Relaxed surfaces of Ti6GeN (R-3m)

Miller indices refer to the conventional cell with roughly a = 7.9 Å, c = 6.9 Å. A slab's termination, or an adsorbate's site, needn't be the most stable one. Unless it was free, the lattice is the bulk crystal's, which may come from another functional.

A (05-54) slab (10 Ge, 10 N and 60 Ti atoms), relaxed in r2SCAN with the first 32 atoms held:
80
Lattice="7.8389 0 0 0 14.5785 0 0 0 24.4844" pbc="T T F"
Ti 3.919 2.791 10.543
Ge 3.919 5.762 10.646
N 3.919 13.051 10.646
Ti 2.392 14.411 10.597
Ti 5.447 14.411 10.597
Ti 3.919 8.733 10.748
Ti 2.392 11.692 10.694
Ti 5.447 11.692 10.694
Ti 0 7.779 11.607
N 0 3.461 11.71
Ti 1.528 4.82 11.662
Ti 6.311 4.82 11.662
Ge 0 10.75 11.71
Ti 1.528 2.102 11.759
Ti 6.311 2.102 11.759
Ti 0 13.721 11.813
Ti 2.392 9.809 12.726
Ti 5.447 9.809 12.726
Ti 3.919 12.768 12.672
Ge 3.919 1.16 12.774
Ti 2.392 7.09 12.823
Ti 5.447 7.09 12.823
N 3.919 8.449 12.774
Ti 3.919 4.131 12.877
Ti 0 3.177 13.736
Ti 1.528 0.219 13.79
Ti 6.311 0.219 13.79
Ge 0 6.149 13.839
N 0 13.438 13.839
Ti 0 9.12 13.941
Ti 1.528 12.078 13.887
Ti 6.311 12.078 13.887
Ti 0 2.157 7.337
N 0 12.519 7.358
Ge 0 5.349 7.624
Ti 1.598 11.315 7.615
Ti 6.241 11.315 7.615
Ti 1.35 14.07 7.602
Ti 6.488 14.07 7.602
Ti 0 7.973 7.654
N 3.919 3.171 8.448
Ti 3.919 7.44 8.4
Ti 2.468 4.584 8.455
Ti 5.371 4.584 8.455
Ge 3.919 10.375 8.604
Ti 3.919 13.253 8.586
Ti 2.394 1.799 8.673
Ti 5.445 1.799 8.673
Ti 1.53 9.415 9.498
Ti 6.309 9.415 9.498
Ti 0 12.381 9.504
Ge 0 0.763 9.607
Ti 0 3.649 9.605
N 0 8.077 9.602
Ti 1.547 6.704 9.709
Ti 6.292 6.704 9.709
Ti 2.372 5.206 14.776
Ti 5.467 5.206 14.776
N 3.919 3.834 14.882
Ti 3.919 8.262 14.879
Ge 3.919 11.148 14.878
Ti 2.389 2.496 14.986
Ti 5.45 2.496 14.986
Ti 3.919 14.108 14.98
Ti 1.525 10.111 15.812
Ti 6.314 10.111 15.812
Ge 0 1.535 15.88
Ti 0 13.236 15.898
Ti 1.452 7.326 16.029
Ti 6.387 7.326 16.029
N 0 8.74 16.036
Ti 0 4.47 16.085
Ti 3.919 3.938 16.83
Ti 2.322 0.595 16.869
Ti 5.517 0.595 16.869
Ge 3.919 6.561 16.86
Ti 2.569 12.419 16.882
Ti 5.27 12.419 16.882
Ti 3.919 9.753 17.148
N 3.919 13.97 17.126

A (0001) slab (10 Ge, 10 N and 60 Ti atoms), relaxed in r2SCAN with the first 18 atoms held:
80
Lattice="7.8389 0 0 0 13.5773 0 0 0 26.1281" pbc="T T F"
N 0 4.526 11.921
N 3.919 11.314 11.921
Ti 1.528 3.644 12.957
Ti 6.311 3.644 12.957
Ti 0 6.29 12.957
Ti 2.392 10.432 12.957
Ti 5.447 10.432 12.957
Ti 3.919 13.079 12.957
Ge 3.919 2.263 13.064
Ge 0 9.052 13.064
Ti 1.528 0.882 13.171
Ti 6.311 0.882 13.171
Ti 3.919 5.024 13.171
Ti 2.392 7.671 13.171
Ti 5.447 7.671 13.171
Ti 0 11.813 13.171
N 0 0 14.207
N 3.919 6.789 14.207
N 0 0.005 7.608
Ti 0 1.709 8.411
Ti 1.47 12.716 8.404
Ti 6.369 12.716 8.404
Ge 0 4.519 8.456
Ti 2.548 6.017 8.485
Ti 5.291 6.017 8.485
Ti 3.919 8.334 8.493
Ge 3.919 11.328 8.452
Ti 3.919 0.494 8.632
Ti 1.595 9.899 8.648
Ti 6.244 9.899 8.648
Ti 2.386 3.226 8.651
Ti 5.453 3.226 8.651
Ti 0 7.226 8.666
N 3.919 2.286 9.601
N 0 9.038 9.584
Ti 2.377 1.379 10.626
Ti 5.462 1.379 10.626
Ti 0 10.831 10.611
Ti 3.919 4.036 10.685
Ti 1.53 8.161 10.667
Ti 6.309 8.161 10.667
Ge 0 0 10.84
Ge 3.919 6.786 10.784
Ti 0 2.767 10.88
Ti 1.511 5.396 10.86
Ti 6.328 5.396 10.86
Ti 3.919 9.569 10.854
Ti 2.398 12.198 10.874
Ti 5.441 12.198 10.874
Ti 0 1.759 15.249
Ge 0 4.526 15.288
Ti 2.398 5.906 15.254
Ti 5.441 5.906 15.254
Ti 3.919 8.534 15.274
Ge 3.919 11.317 15.344
Ti 1.511 12.707 15.268
Ti 6.328 12.707 15.268
Ti 3.919 0.489 15.444
Ti 2.377 3.147 15.503
Ti 5.462 3.147 15.503
Ti 0 7.272 15.518
Ti 1.53 9.942 15.461
Ti 6.309 9.942 15.461
N 3.919 2.24 16.527
N 0 9.065 16.544
Ti 2.386 1.3 17.477
Ti 5.453 1.3 17.477
Ti 3.919 4.031 17.496
Ti 1.595 8.204 17.481
Ti 6.244 8.204 17.481
Ti 0 10.877 17.462
Ti 3.919 9.769 17.635
Ti 2.548 12.086 17.643
Ti 5.291 12.086 17.643
Ge 0 0.007 17.672
Ti 0 2.817 17.717
Ti 1.47 5.387 17.724
Ti 6.369 5.387 17.724
Ge 3.919 6.775 17.676
N 0 4.521 18.52

A (02-21) slab (4 Ge, 4 N and 24 Ti atoms), relaxed in r2SCAN with the first 14 atoms held:
32
Lattice="6.4326 0 0 -1.6564 6.2157 0 0 0 26.3485" pbc="T T F"
Ti 0.895 4.255 10.912
Ti 1.197 1.007 11.582
Ti 4.112 4.8 11.582
N 5.653 0.599 11.913
Ti 3.676 0.192 12.244
Ti 5.537 2.615 12.244
Ti 2.321 3.159 12.915
Ge 0 4.943 13.434
Ti 5.768 0.511 13.954
Ti 2.552 1.055 14.624
Ti 4.413 3.478 14.624
N 2.436 3.071 14.955
Ti 0.459 2.663 15.286
Ti 2.321 5.086 15.286
Ge 6.419 0.011 7.615
Ti 3.952 1.906 7.869
Ti 1.038 2.298 8.515
Ti 2.823 4.621 8.515
N 0.855 4.286 8.797
Ti 2.343 0.075 9.251
Ti 5.308 3.932 9.251
Ti 5.394 0.798 9.849
Ge 3.206 2.48 10.389
Ti -0.93 5.657 15.913
Ge 4.845 1.22 16.437
Ti 2.635 2.918 17.037
Ti -0.787 3.619 17.54
Ti 1.077 6.045 17.54
N -0.871 5.612 18.055
Ti 0.524 1.374 18.231
Ti 3.583 5.355 18.231
Ti 4.234 1.689 18.947

A (11-23) slab (6 Ge, 6 N and 36 Ti atoms), relaxed in r2SCAN with the first 19 atoms held:
48
Lattice="5.0702 0 0 0.9896 12.15 0 0 0 26.4539" pbc="T T F"
Ti 2.8 0.575 11.206
Ge 4.081 3.022 11.299
Ti 5.361 5.469 11.392
Ti 1.427 10.946 11.976
Ti 5.361 8.427 12.161
N 1.546 6.815 12.286
Ti 2.8 5.204 12.411
Ti 1.664 2.685 12.596
Ti 2.8 8.161 13.181
Ge 4.081 10.608 13.273
Ti 4.372 0.906 13.366
Ti 5.508 6.382 13.95
Ti 4.372 3.863 14.136
N 0.556 2.251 14.261
Ti 1.81 0.64 14.385
Ti 1.664 10.271 14.571
Ti 1.81 3.597 15.155
Ge 3.091 6.044 15.248
Ti 4.372 8.492 15.34
Ge 4.928 0.077 7.61
Ti 1.163 2.343 7.684
N 2.482 3.854 8.216
Ti 1.433 5.546 8.212
Ti 2.983 8.266 8.194
Ti 3.452 11.675 8.51
Ti 3.554 2.147 8.696
Ti 3.926 4.994 9.118
Ge 5.169 7.558 9.408
Ti 1.034 10.139 9.358
Ti 1.442 3.558 10.042
Ti 0.374 0.949 10.169
N 2.49 11.368 10.303
Ti 2.594 7.124 10.517
Ti 3.623 9.694 10.468
Ti 4.585 1.913 16.028
Ti 4.481 11.497 16.073
N 5.684 9.83 16.269
Ti 1.751 8.123 16.389
Ti 0.667 5.518 16.505
Ge 2.014 1.533 17.1
Ti 1.953 11.162 17.134
Ti 3.261 4.062 17.416
Ti 3.667 6.914 17.845
Ti 4.633 9.575 17.945
Ti 0.678 3.501 18.327
N 4.694 5.179 18.332
Ti 4.122 0.759 18.366
Ti 0.883 6.723 18.834

A (13-41) slab (12 Ge, 12 N and 72 Ti atoms), relaxed in r2SCAN with the first 38 atoms held:
96
Lattice="6.4326 0 0 -0.1929 20.8284 0 0 0 25.5938" pbc="T T F"
Ge 3.216 1.475 10.981
Ti 0.665 5.541 10.979
Ti 5.672 7.824 10.984
Ge 3.12 11.889 10.981
Ti 0.568 15.955 10.979
Ti 5.575 18.238 10.984
Ti 1.101 10.141 11.691
Ti 1.004 20.555 11.691
Ti 3.881 5.866 11.779
Ti 3.785 16.28 11.779
N 5.556 9.655 11.889
N 5.46 20.069 11.889
Ti 0.895 3.029 11.999
Ti 0.799 13.443 11.999
Ti 3.579 9.168 12.087
Ti 3.483 19.582 12.087
Ti 5.537 1.071 12.794
Ti 4.112 3.354 12.799
Ge 1.56 7.42 12.797
Ti 5.441 11.485 12.794
Ti 4.015 13.768 12.799
Ge 1.463 17.834 12.797
Ti 5.973 5.671 13.507
Ti 5.877 16.086 13.507
Ti 2.321 1.396 13.595
Ti 2.225 11.81 13.595
N 3.996 5.185 13.705
N 3.9 15.599 13.705
Ti 5.672 8.974 13.815
Ti 5.575 19.388 13.815
Ti 2.019 4.698 13.902
Ti 1.923 15.113 13.902
Ge 0 2.95 14.613
Ti 3.881 7.016 14.61
Ti 2.455 9.299 14.615
Ge -0.096 13.364 14.613
Ti 3.785 17.43 14.61
Ti 2.359 19.713 14.615
Ge 6.127 20.748 7.596
Ti 2.675 6.128 7.682
Ti 2.572 16.551 7.758
N 2.325 8.014 8.145
Ti 0.459 4.524 8.237
N 2.27 18.453 8.176
Ti 4.105 1.634 8.338
Ti 4.293 8.503 8.333
Ti 0.425 14.949 8.253
Ti 4.226 19.023 8.298
Ti 3.721 12.207 8.417
Ti 0.307 18.009 8.443
Ti 0.402 7.483 8.485
Ti 0.907 1.844 9.064
Ti 2.265 9.843 9.206
Ti 0.968 12.245 9.189
Ge 4.75 16.364 9.247
Ti 2.081 20.317 9.156
Ge 4.805 5.93 9.272
Ti 2.79 4.119 9.764
Ti 2.72 14.495 9.812
Ti 5.437 0.045 10.037
N 0.808 3.699 10.026
Ti 5.371 10.469 9.981
N 0.726 14.114 10.033
Ti 2.425 7.456 10.231
Ti 2.319 17.924 10.242
Ti 5.256 3.164 10.301
Ti 5.178 13.551 10.29
Ti 4.393 1.261 15.293
Ti 4.278 11.702 15.304
Ti 0.705 7.329 15.352
Ti 0.599 17.797 15.363
N 2.408 0.726 15.568
Ti 4.212 4.381 15.557
N 2.297 11.14 15.561
Ti 4.085 14.784 15.613
Ti 0.427 0.307 15.83
Ti 0.303 10.758 15.782
Ge 4.706 8.889 16.346
Ge 4.651 19.324 16.322
Ti 0.943 4.937 16.438
Ti 2.055 13.008 16.405
Ti 0.759 15.41 16.388
Ti 2.309 2.581 16.529
Ti 2.621 17.77 17.109
Ti 2.716 7.244 17.151
Ti 5.735 13.047 17.177
Ti 5.544 2.791 17.255
Ti 5.23 6.231 17.296
Ti 2.598 10.304 17.341
Ti 5.163 16.751 17.26
N 0.753 6.8 17.418
N 0.699 17.24 17.449
Ti 2.564 20.73 17.356
Ti 0.451 8.703 17.835
Ti 0.348 19.125 17.912
Ge 3.329 4.505 17.998

A (31-42) slab (7 Ge, 7 N and 42 Ti atoms), relaxed in r2SCAN with the first 20 atoms held:
56
Lattice="5.0702 0 0 1.112 14.536 0 0 0 26.2524" pbc="T T F"
Ti 1.81 4.308 11.298
Ti 1.664 1.593 11.374
Ti 3.529 9.18 11.578
Ti 3.382 6.464 11.653
Ti 0.821 7.351 12.221
N 0.556 3.041 12.301
Ge 1.112 10.309 12.301
Ti 1.403 13.266 12.381
Ti 3.912 14.153 12.949
Ti 3.765 11.438 13.024
Ti 4.518 4.489 13.228
Ti 4.372 1.773 13.304
Ti 1.81 2.66 13.872
Ge 2.102 5.618 13.951
Ti 2.393 8.575 14.031
N 2.657 12.886 13.951
Ti 4.901 9.463 14.599
Ti 4.755 6.747 14.674
Ti 1.55 14.334 14.879
Ti 1.403 11.618 14.954
N 1.441 2.519 7.647
Ti 2.047 12.559 7.748
Ti 4.665 10.977 7.951
Ti 4.65 13.788 8.026
Ti 0.493 1.054 8.365
Ti 0.642 4.011 8.368
Ti 2.957 2.156 8.795
N 3.668 12.336 8.998
Ge 3.157 5.226 9.053
Ti 3.277 8.064 9.099
Ti 0.765 6.375 9.747
Ti 0.713 9.199 9.776
Ti 2.549 11.076 10.113
Ti 2.633 13.764 10.076
Ti 5.102 12.054 10.437
Ge 4.104 0.437 10.648
N 4.613 7.755 10.616
Ti 4.381 3.432 10.718
Ti 3.935 12.534 15.495
Ge 3.073 0.904 15.573
N 3.683 8.19 15.647
Ti 3.277 3.83 15.747
Ti 0.7 4.778 16.186
Ti 0.686 2.092 16.264
Ti 2.426 6.838 16.476
Ti 2.517 9.682 16.502
Ti 5.003 7.895 17.233
Ge 5.148 10.779 17.229
N 4.609 3.469 17.28
Ti 5.345 13.698 17.414
Ti 1.618 0.063 17.76
Ti 2.618 11.936 17.798
Ti 3.549 2.014 18.085
Ti 3.593 4.996 18.234
Ti 1.126 3.373 18.619
Ge 1.116 6.004 18.63

A (10-14) slab (14 Ge, 14 N and 84 Ti atoms), relaxed in r2SCAN with the first 44 atoms held:
112
Lattice="9.3357 0 0 0 15.6777 0 0 0 26.3343" pbc="T T F"
Ti 8.969 2.392 11.116
Ti 8.969 5.447 11.116
Ti 8.969 10.23 11.116
Ti 8.969 13.286 11.116
Ti 1.025 0 11.246
Ti 1.025 7.839 11.246
Ti 2.2 3.919 11.764
Ti 2.2 11.758 11.764
Ti 3.591 1.528 11.894
Ti 3.591 6.311 11.894
Ti 3.591 9.367 11.894
Ti 3.591 14.15 11.894
N 0.235 3.919 12.336
Ge 4.903 3.919 12.336
N 0.235 11.758 12.336
Ge 4.903 11.758 12.336
Ti 6.216 1.528 12.778
Ti 6.216 6.311 12.778
Ti 6.216 9.367 12.778
Ti 6.216 14.15 12.778
Ti 7.607 3.919 12.908
Ti 7.607 11.758 12.908
Ti 8.782 0 13.426
Ti 8.782 7.839 13.426
Ti 0.837 2.392 13.556
Ti 0.837 5.447 13.556
Ti 0.837 10.23 13.556
Ti 0.837 13.286 13.556
Ge 2.15 0 13.998
N 6.818 0 13.998
Ge 2.15 7.839 13.998
N 6.818 7.839 13.998
Ti 3.462 2.392 14.44
Ti 3.462 5.447 14.44
Ti 3.462 10.23 14.44
Ti 3.462 13.286 14.44
Ti 4.853 0 14.57
Ti 4.853 7.839 14.57
Ti 6.028 3.919 15.088
Ti 6.028 11.758 15.088
Ti 7.419 1.528 15.218
Ti 7.419 6.311 15.218
Ti 7.419 9.367 15.218
Ti 7.419 14.15 15.218
N 8.457 0.052 7.627
Ge 3.942 15.609 7.559
Ti 4.908 13.165 7.808
Ti 5.114 2.19 7.928
Ti 5.546 10.03 7.908
Ti 4.951 5.727 8.014
Ti 6.629 15.365 8.036
Ti 6.991 7.195 8.104
Ti 8.856 1.636 8.533
Ti 7.673 4.267 8.469
Ti 7.711 11.949 8.461
Ti 8.519 9.408 8.598
Ti 9.263 14.358 8.66
Ti 9.287 6.713 8.776
N 5.689 3.972 8.888
Ge 1.079 3.914 9.002
Ge 1.082 11.775 8.977
N 5.74 11.761 8.987
Ti 2.403 1.451 9.298
Ti 2.233 9.237 9.341
Ti 2.61 14.063 9.433
Ti 2.503 6.222 9.499
Ti 3.828 3.779 9.716
Ti 3.811 11.5 9.659
Ti 4.976 7.982 9.939
Ti 4.974 0.166 10.112
Ti 6.474 2.5 10.194
Ti 6.214 13.355 10.214
Ti 6.234 5.484 10.292
Ti 6.441 10.345 10.312
N 3.011 7.858 10.637
N 2.975 0.011 10.677
Ge 7.653 0.008 10.739
Ge 7.651 7.847 10.742
Ge 8.738 3.911 15.592
Ge 8.736 11.75 15.595
N 4.042 3.9 15.697
N 4.078 11.747 15.657
Ti 0.612 1.413 16.023
Ti 0.819 6.274 16.043
Ti 0.579 9.258 16.14
Ti 0.839 14.081 16.121
Ti 2.079 11.593 16.222
Ti 2.077 3.776 16.395
Ti 3.225 7.98 16.618
Ti 3.242 0.259 16.675
Ti 4.55 5.537 16.835
Ti 4.443 13.373 16.901
Ti 4.82 2.521 16.993
Ti 4.65 10.308 17.036
Ge 5.974 7.845 17.332
N 1.313 15.675 17.347
N 1.364 7.786 17.446
Ge 5.971 15.661 17.357
Ti 7.102 5.045 17.558
Ti 7.87 2.35 17.736
Ti 7.126 13.078 17.675
Ti 7.532 10.122 17.802
Ti 8.716 7.491 17.866
Ti 8.678 15.487 17.873
Ti 0.062 4.563 18.23
Ti 2.102 6.032 18.32
Ti 0.424 12.071 18.298
Ti 1.507 1.728 18.427
Ti 1.939 9.568 18.407
Ti 2.145 14.271 18.526
N 7.932 11.706 18.707
Ge 3.111 11.827 18.776
